Relaxed point defects in TaWSi4 (P4/mmm)

Each is one defect in a periodic cell, named by the atoms that it adds and removes. Nearby atoms may have rearranged, and its site needn't be the most stable one. Unless it was free, the lattice is the bulk crystal's, which may come from another functional.

One interstitial H atom (HSi32Ta8W8), relaxed in r2SCAN with the lattice free:
49
Lattice="-6.491 -6.4847 0 -6.491 6.4847 0 0 6.4847 -7.9745" pbc="T T T"
H -11.359 6.484 -7.004
Si -8.118 1.621 -6.625
Si -4.868 1.757 -6.587
Si -11.359 4.727 -6.587
Si -8.11 4.862 -6.625
Si -4.868 4.871 -6.623
Si -1.627 4.862 -6.625
Si -8.11 8.106 -6.625
Si -4.868 8.097 -6.623
Si -6.522 -0.001 -5.266
Si -9.717 3.228 -5.276
Si -6.511 3.255 -5.276
Si -3.226 3.255 -5.276
Si -9.705 6.484 -5.266
Si -6.491 6.484 -5.284
Si -3.246 6.484 -5.284
Si -6.511 9.713 -5.276
W -8.114 1.62 -3.986
W -4.868 1.623 -3.994
W -1.622 1.62 -3.986
W -11.359 4.861 -3.994
W -8.113 4.864 -3.986
W -4.868 4.863 -3.989
W -1.623 4.864 -3.986
W -4.868 8.105 -3.989
Si -6.489 -3.241 -2.69
Si -9.737 -0.001 -2.692
Si -6.486 -0.001 -2.689
Si -3.251 -0.001 -2.689
Si -9.739 3.244 -2.69
Si -6.489 3.24 -2.69
Si -3.248 3.24 -2.69
Si -6.49 6.484 -2.692
Si -8.11 -1.622 -1.357
Si -4.868 -1.621 -1.355
Si -11.359 1.629 -1.369
Si -8.11 1.621 -1.357
Si -4.868 1.62 -1.355
Si -1.626 1.621 -1.357
Si -8.117 4.862 -1.357
Si -4.868 4.855 -1.369
Ta -6.494 -3.243 -0.003
Ta -9.729 -0.001 -0.001
Ta -6.49 -0.001 -0.002
Ta -3.246 -0.001 -0.002
Ta -0.007 -0.001 -0.001
Ta -9.733 3.242 -0.003
Ta -6.494 3.241 -0.003
Ta -3.242 3.241 -0.003
